Relaxed structures from a DFT study of these cases:
- the reaction Ga(SCH3)2* + F* + CH3SH(g) → Ga(SCH3)3* + HF(g) at a top Ga atom (originally bonded to 3 F and 2 O) on fluorinated β-Ga2O3(010), with 11.6 F per nm²
- the reaction Ga(SCH3)3* → Ga vacancy + Ga(SCH3)3(g) at a top Ga atom (originally bonded to 3 F and 2 O) on fluorinated β-Ga2O3(010), with 11.6 F per nm²
- the reaction Ga* + 3 F* → Ga vacancy + GaF3(g) at a top Ga atom (originally bonded to 3 F and 2 O) on fluorinated β-Ga2O3(010), with 11.6 F per nm²
- the reaction Ga* + 3 F* + 3 CH3SH(g) → Ga vacancy + Ga(SCH3)3(g) + 3 HF(g) at a top Ga atom (originally bonded to 3 F and 2 O) on fluorinated β-Ga2O3(010), with 11.6 F per nm²
- the vacancy left by removing a top Ga atom (originally bonded to 3 F and 2 O) and 3 F on fluorinated β-Ga2O3(010), with 11.6 F per nm²
- a top Ga atom (originally bonded to 3 F and 2 O) carrying 2 SCH3 (the surface has 2 F fewer) on fluorinated β-Ga2O3(010), with 11.6 F per nm²
- a top Ga atom (originally bonded to 3 F and 2 O) carrying 3 SCH3 (the surface has 3 F fewer) on fluorinated β-Ga2O3(010), with 11.6 F per nm²

They can include metastable forms and reference structures, such as a clean host or a free molecule. Learned potentials proposed many of the starting structures, and made any amorphous part.

A slab (3 C, 29 F, 48 Ga, 9 H, 56 O and 3 S atoms), relaxed in r2SCAN+rVV10 with the first 48 atoms held:
148
Lattice="11.595 0 0 -2.9132 11.8541 0 0 0 30" pbc="T T F"
F 0.421 1.846 6.002
F 6.207 1.847 6.006
F 2.45 10.017 6.001
F 8.243 10.016 6
F 1.438 5.93 6.186
F 7.235 5.929 6.186
F 4.337 5.929 6.371
F 10.134 5.93 6.371
Ga 0.072 5.023 7.224
Ga 5.868 5.022 7.224
Ga 2.802 6.839 7.224
Ga 8.6 6.838 7.224
F 1.545 0.019 7.572
F 7.342 0.02 7.572
Ga 1.18 1.976 7.566
Ga 6.975 1.976 7.567
O 1.456 3.825 7.609
F 4.438 3.794 7.647
O 7.253 3.825 7.608
F 10.237 3.793 7.646
O 1.418 8.035 7.608
O 7.216 8.034 7.609
F -1.565 8.067 7.646
F 4.232 8.066 7.645
Ga 1.692 9.885 7.566
Ga 7.489 9.884 7.566
F 1.327 11.842 7.574
F 7.126 11.844 7.573
O 0.003 5.939 8.832
O 2.871 5.923 8.832
O 5.801 5.938 8.832
O 8.669 5.922 8.832
O 2.711 2.022 8.922
O 8.508 2.022 8.923
Ga 2.882 4.02 8.894
Ga 8.68 4.019 8.893
Ga -0.009 7.841 8.893
Ga 5.79 7.84 8.894
O 0.161 9.838 8.921
O 5.959 9.839 8.92
Ga 4.268 1.071 9.055
Ga 10.066 1.071 9.054
O 0.104 1.823 9.086
O 5.9 1.823 9.087
O 2.77 10.037 9.085
O 8.567 10.038 9.085
Ga -1.396 10.79 9.053
Ga 4.402 10.79 9.053
Ga -0.038 4.843 10.315
Ga 5.759 4.846 10.321
Ga 2.906 7.013 10.321
Ga 8.715 7.023 10.309
O 4.155 3.963 10.38
O 9.952 3.964 10.374
O -1.28 7.911 10.37
O 4.516 7.885 10.374
O 1.537 3.846 10.469
O 7.327 3.837 10.471
O 1.342 8.024 10.464
O 7.13 8.005 10.462
O 10.06 0.048 10.575
O 4.268 0.084 10.613
Ga 1.35 1.853 10.554
Ga 7.125 1.852 10.583
Ga 1.532 10.023 10.556
Ga 7.324 9.995 10.555
O -1.395 11.794 10.589
O 4.405 11.797 10.6
O 0.07 5.891 11.836
O 8.628 6 11.843
Ga 2.978 4.076 11.897
Ga 8.776 4.081 11.888
O 5.859 5.846 11.874
O 2.817 5.993 11.862
Ga -0.095 7.8 11.882
Ga 5.695 7.763 11.882
O 2.783 2.073 11.983
O 8.581 2.075 11.983
O 0.092 9.792 11.985
O 5.88 9.766 11.988
Ga 10.151 1.075 12.106
O 0.162 1.953 12.065
O 2.698 9.936 12.063
O 8.505 9.864 12.066
Ga -1.495 10.762 12.126
Ga 4.35 1.07 12.195
O 5.973 1.941 12.152
Ga 4.316 10.787 12.161
O 10.054 4.141 13.35
O 4.202 4.092 13.396
Ga 5.853 4.825 13.407
Ga 0.084 4.898 13.372
Ga 2.829 7.018 13.39
Ga 8.638 7.005 13.371
O 4.48 7.722 13.364
O -1.331 7.768 13.371
Ga 1.419 1.881 13.532
O 1.612 3.92 13.499
O 7.469 3.959 13.481
O 1.254 7.941 13.499
O 7.067 7.923 13.507
Ga 7.228 9.931 13.535
Ga 7.285 1.883 13.604
Ga 1.448 9.974 13.556
O -1.494 11.821 13.632
O 7.216 11.83 13.578
O 4.343 0.028 13.731
O 4.384 11.822 13.695
F 3.013 9.594 14.646
F -0.087 2.15 14.818
O 2.78 2.062 14.819
O 8.754 2.148 14.792
Ga 8.975 3.999 14.847
F 8.781 9.648 14.813
Ga 3.066 3.92 14.889
F 0.092 5.943 14.879
F 2.822 5.934 14.86
F 5.91 5.911 14.901
F 8.628 5.96 14.88
Ga -0.225 7.919 14.865
Ga 5.567 7.865 14.867
O 5.882 9.704 14.881
O 0.044 9.782 14.859
Ga 10.066 0.909 15.177
Ga -1.462 10.896 15.248
Ga 4.497 10.847 15.307
Ga 4.112 0.828 15.437
S 5.718 2.506 15.437
F 8.496 11.811 16.063
F 8.805 0.064 16.274
F 9.492 4.124 16.516
F 4.815 7.746 16.452
F -0.825 7.798 16.505
F 3.221 4.096 16.628
H 1.318 1.97 16.832
H 1.507 9.438 16.8
S 2.992 11.359 16.907
C 6.59 2.681 17.025
H 7.018 3.682 17.047
S -0.305 11.776 17.031
H 7.371 1.934 17.126
H 3.14 8.99 17.368
C 2.345 9.73 17.426
C 1.714 1.382 17.651
H 5.85 2.591 17.817
H 2.422 1.976 18.223
H 0.916 1.012 18.29
H 2.013 9.85 18.454

A slab (3 C, 29 F, 48 Ga, 9 H, 56 O and 3 S atoms), relaxed in r2SCAN+rVV10 with the first 48 atoms held:
148
Lattice="11.595 0 0 -2.9132 11.8541 0 0 0 30" pbc="T T F"
F 0.421 1.846 6.002
F 6.207 1.847 6.006
F 2.45 10.017 6.001
F 8.243 10.016 6
F 1.438 5.93 6.186
F 7.235 5.929 6.186
F 4.337 5.929 6.371
F 10.134 5.93 6.371
Ga 0.072 5.023 7.224
Ga 5.868 5.022 7.224
Ga 2.802 6.839 7.224
Ga 8.6 6.838 7.224
F 1.545 0.019 7.572
F 7.342 0.02 7.572
Ga 1.18 1.976 7.566
Ga 6.975 1.976 7.567
O 1.456 3.825 7.609
F 4.438 3.794 7.647
O 7.253 3.825 7.608
F 10.237 3.793 7.646
O 1.418 8.035 7.608
O 7.216 8.034 7.609
F -1.565 8.067 7.646
F 4.232 8.066 7.645
Ga 1.692 9.885 7.566
Ga 7.489 9.884 7.566
F 1.327 11.842 7.574
F 7.126 11.844 7.573
O 0.003 5.939 8.832
O 2.871 5.923 8.832
O 5.801 5.938 8.832
O 8.669 5.922 8.832
O 2.711 2.022 8.922
O 8.508 2.022 8.923
Ga 2.882 4.02 8.894
Ga 8.68 4.019 8.893
Ga -0.009 7.841 8.893
Ga 5.79 7.84 8.894
O 0.161 9.838 8.921
O 5.959 9.839 8.92
Ga 4.268 1.071 9.055
Ga 10.066 1.071 9.054
O 0.104 1.823 9.086
O 5.9 1.823 9.087
O 2.77 10.037 9.085
O 8.567 10.038 9.085
Ga -1.396 10.79 9.053
Ga 4.402 10.79 9.053
Ga -0.038 4.843 10.315
Ga 5.759 4.846 10.321
Ga 2.907 7.013 10.321
Ga 8.716 7.023 10.31
O 4.154 3.963 10.38
O 9.952 3.964 10.374
O -1.28 7.911 10.37
O 4.517 7.885 10.373
O 1.536 3.846 10.469
O 7.327 3.837 10.471
O 1.342 8.025 10.464
O 7.131 8.005 10.462
O 10.061 0.048 10.575
O 4.269 0.084 10.612
Ga 1.35 1.853 10.554
Ga 7.125 1.852 10.582
Ga 1.532 10.023 10.556
Ga 7.324 9.995 10.555
O -1.395 11.794 10.589
O 4.405 11.797 10.6
O 0.07 5.891 11.836
O 8.628 6 11.843
Ga 2.977 4.076 11.897
Ga 8.776 4.081 11.888
O 5.859 5.846 11.873
O 2.817 5.993 11.862
Ga -0.095 7.8 11.883
Ga 5.696 7.763 11.882
O 2.784 2.072 11.983
O 8.582 2.075 11.983
O 0.093 9.792 11.985
O 5.88 9.765 11.987
Ga 10.151 1.075 12.106
O 0.162 1.953 12.065
O 2.698 9.937 12.063
O 8.505 9.863 12.066
Ga -1.495 10.763 12.126
Ga 4.35 1.07 12.195
O 5.972 1.941 12.152
Ga 4.317 10.787 12.161
O 10.054 4.141 13.35
O 4.202 4.092 13.395
Ga 5.853 4.824 13.407
Ga 0.084 4.898 13.371
Ga 2.829 7.018 13.391
Ga 8.638 7.004 13.373
O 4.481 7.722 13.364
O -1.331 7.767 13.372
Ga 1.419 1.882 13.531
O 1.612 3.919 13.499
O 7.47 3.959 13.48
O 1.254 7.941 13.499
O 7.068 7.922 13.508
Ga 7.229 9.931 13.535
Ga 7.285 1.884 13.604
Ga 1.449 9.974 13.557
O -1.494 11.822 13.632
O 7.217 11.831 13.579
O 4.343 0.029 13.731
O 4.385 11.823 13.694
F 3.015 9.594 14.645
O 2.779 2.061 14.82
O 8.755 2.149 14.792
F -0.087 2.151 14.816
Ga 8.977 3.998 14.848
F 8.781 9.65 14.813
Ga 3.068 3.919 14.889
F 0.093 5.943 14.879
F 2.821 5.934 14.859
F 5.91 5.91 14.9
F 8.627 5.958 14.882
Ga -0.224 7.92 14.866
Ga 5.568 7.865 14.867
O 5.881 9.705 14.88
O 0.044 9.783 14.859
Ga 10.067 0.91 15.178
Ga -1.462 10.898 15.249
Ga 4.498 10.849 15.306
Ga 4.112 0.828 15.437
S 5.718 2.506 15.435
F 8.498 11.813 16.064
F 8.806 0.063 16.273
F 9.499 4.123 16.516
F 4.817 7.745 16.452
F -0.823 7.796 16.506
F 3.226 4.097 16.628
H 1.312 1.964 16.834
H 1.501 9.443 16.815
S 2.992 11.362 16.904
C 6.582 2.683 17.027
S -0.305 11.776 17.032
H 7.374 1.947 17.124
H 6.995 3.69 17.058
H 3.141 8.992 17.361
C 2.348 9.734 17.43
C 1.719 1.384 17.652
H 5.841 2.576 17.814
H 2.433 1.985 18.21
H 0.931 1.018 18.304
H 2.031 9.853 18.463

A slab (3 C, 29 F, 48 Ga, 9 H, 56 O and 3 S atoms), relaxed in r2SCAN+rVV10 with the first 48 atoms held:
148
Lattice="11.595 0 0 -2.9132 11.8541 0 0 0 30" pbc="T T F"
F 0.421 1.846 6.002
F 6.207 1.847 6.006
F 2.45 10.017 6.001
F 8.243 10.016 6
F 1.438 5.93 6.186
F 7.235 5.929 6.186
F 4.337 5.929 6.371
F 10.134 5.93 6.371
Ga 0.072 5.023 7.224
Ga 5.868 5.022 7.224
Ga 2.802 6.839 7.224
Ga 8.6 6.838 7.224
F 1.545 0.019 7.572
F 7.342 0.02 7.572
Ga 1.18 1.976 7.566
Ga 6.975 1.976 7.567
O 1.456 3.825 7.609
F 4.438 3.794 7.647
O 7.253 3.825 7.608
F 10.237 3.793 7.646
O 1.418 8.035 7.608
O 7.216 8.034 7.609
F -1.565 8.067 7.646
F 4.232 8.066 7.645
Ga 1.692 9.885 7.566
Ga 7.489 9.884 7.566
F 1.327 11.842 7.574
F 7.126 11.844 7.573
O 0.003 5.939 8.832
O 2.871 5.923 8.832
O 5.801 5.938 8.832
O 8.669 5.922 8.832
O 2.711 2.022 8.922
O 8.508 2.022 8.923
Ga 2.882 4.02 8.894
Ga 8.68 4.019 8.893
Ga -0.009 7.841 8.893
Ga 5.79 7.84 8.894
O 0.161 9.838 8.921
O 5.959 9.839 8.92
Ga 4.268 1.071 9.055
Ga 10.066 1.071 9.054
O 0.104 1.823 9.086
O 5.9 1.823 9.087
O 2.77 10.037 9.085
O 8.567 10.038 9.085
Ga -1.396 10.79 9.053
Ga 4.402 10.79 9.053
Ga -0.044 4.842 10.313
Ga 5.759 4.845 10.32
Ga 2.911 7.015 10.321
Ga 8.716 7.02 10.312
O 4.153 3.962 10.385
O 9.949 3.957 10.376
O -1.281 7.91 10.368
O 4.521 7.886 10.38
Ga 1.351 1.86 10.545
O 7.321 3.829 10.475
O 1.537 3.854 10.463
O 1.345 8.025 10.464
O 7.132 8.003 10.463
O 10.061 0.045 10.571
O 4.263 0.081 10.603
Ga 7.127 1.841 10.585
Ga 1.538 10.02 10.558
Ga 7.325 9.991 10.555
O -1.396 11.802 10.586
O 4.403 11.785 10.614
O 0.064 5.896 11.827
O 8.617 5.983 11.836
Ga 2.97 4.09 11.899
Ga 8.768 4.066 11.893
O 5.843 5.843 11.875
O 2.833 6.007 11.871
Ga -0.095 7.806 11.88
Ga 5.699 7.765 11.897
O 0.146 1.974 12.046
O 2.774 2.085 11.982
O 8.58 2.062 11.987
O 0.092 9.796 11.975
O 5.889 9.768 11.989
Ga 10.149 1.068 12.1
O 2.698 9.943 12.071
O 8.516 9.868 12.061
Ga -1.489 10.775 12.126
Ga 4.345 1.084 12.164
O 5.982 1.917 12.161
Ga 4.322 10.782 12.196
O 4.196 4.061 13.412
O 10.031 4.154 13.367
Ga 5.844 4.804 13.393
Ga 0.054 4.925 13.372
Ga 8.643 6.984 13.367
Ga 2.837 7.051 13.389
O -1.33 7.751 13.362
O 4.488 7.754 13.397
Ga 1.382 1.912 13.505
O 7.447 3.921 13.492
O 1.594 3.96 13.474
O 1.25 7.945 13.495
O 7.078 7.907 13.489
Ga 7.246 9.93 13.53
Ga 7.295 1.834 13.62
Ga 1.44 9.985 13.555
O -1.482 11.849 13.624
O 7.251 11.837 13.579
O 4.302 0.054 13.7
O 4.404 11.782 13.756
F 2.935 9.701 14.693
O 2.677 2.132 14.836
O 8.761 2.129 14.797
F -0.1 2.204 14.805
F 8.786 9.674 14.811
O 0.023 9.779 14.825
Ga 3.02 3.986 14.883
Ga 8.934 3.987 14.859
F 0.095 5.949 14.894
F 5.904 5.876 14.877
F 2.822 5.963 14.863
F 8.612 5.951 14.878
Ga 5.621 7.849 14.887
Ga -0.236 7.926 14.868
O 5.934 9.69 14.873
Ga 10.117 0.924 15.17
Ga -1.441 10.908 15.239
Ga 3.994 0.934 15.32
Ga 4.567 10.805 15.407
S 5.731 2.378 15.484
F 11.546 0.026 16.061
F 8.961 0.05 16.309
F 5.051 7.678 16.528
F -0.949 7.802 16.46
F 3.247 4.107 16.618
F 9.36 4.111 16.553
H 1.528 1.882 17.008
S -0.073 11.686 16.969
H 7.388 1.668 17.079
C 6.568 2.376 17.096
S 3.354 10.783 17.239
H 6.936 3.388 17.257
C 2.021 1.265 17.75
H 5.838 2.115 17.857
H 2.78 1.846 18.269
H 1.304 0.857 18.459
H 5.354 10.306 18.511
H 7.866 0.185 18.613
C 4.548 11.031 18.592
H 3.99 10.842 19.508

A molecule (3 C, 1 Ga, 9 H and 3 S atoms), relaxed in r2SCAN+rVV10:
16
pbc="F F F"
Ga -0.003 0.002 -0.005
S 1.676 -0.197 -1.378
C 2.512 1.403 -1.086
H 3.389 1.415 -1.729
H 2.827 1.495 -0.05
H 1.864 2.235 -1.352
S -1.457 -1.61 0.179
C -0.76 -2.802 -1.02
H -1.413 -3.671 -1.005
H -0.745 -2.382 -2.022
H 0.243 -3.104 -0.729
S -0.226 1.812 1.187
C -1.751 1.398 2.108
H -1.969 2.253 2.743
H -2.584 1.236 1.429
H -1.603 0.519 2.731

A molecule (3 C, 1 Ga, 9 H and 3 S atoms), relaxed in r2SCAN+rVV10:
16
pbc="F F F"
Ga -0.081 0.507 0.793
S -1.414 -0.916 1.776
C -2.242 -1.754 0.377
H -3.235 -2.027 0.727
H -1.704 -2.654 0.091
H -2.344 -1.094 -0.482
S 0.764 0.243 -1.208
C 0.578 -1.549 -1.515
H 1.396 -1.836 -2.173
H 0.652 -2.119 -0.592
H -0.368 -1.76 -2.008
S 0.471 2.309 1.882
C 1.697 3.041 0.742
H 2.111 3.908 1.252
H 2.497 2.338 0.521
H 1.225 3.364 -0.183
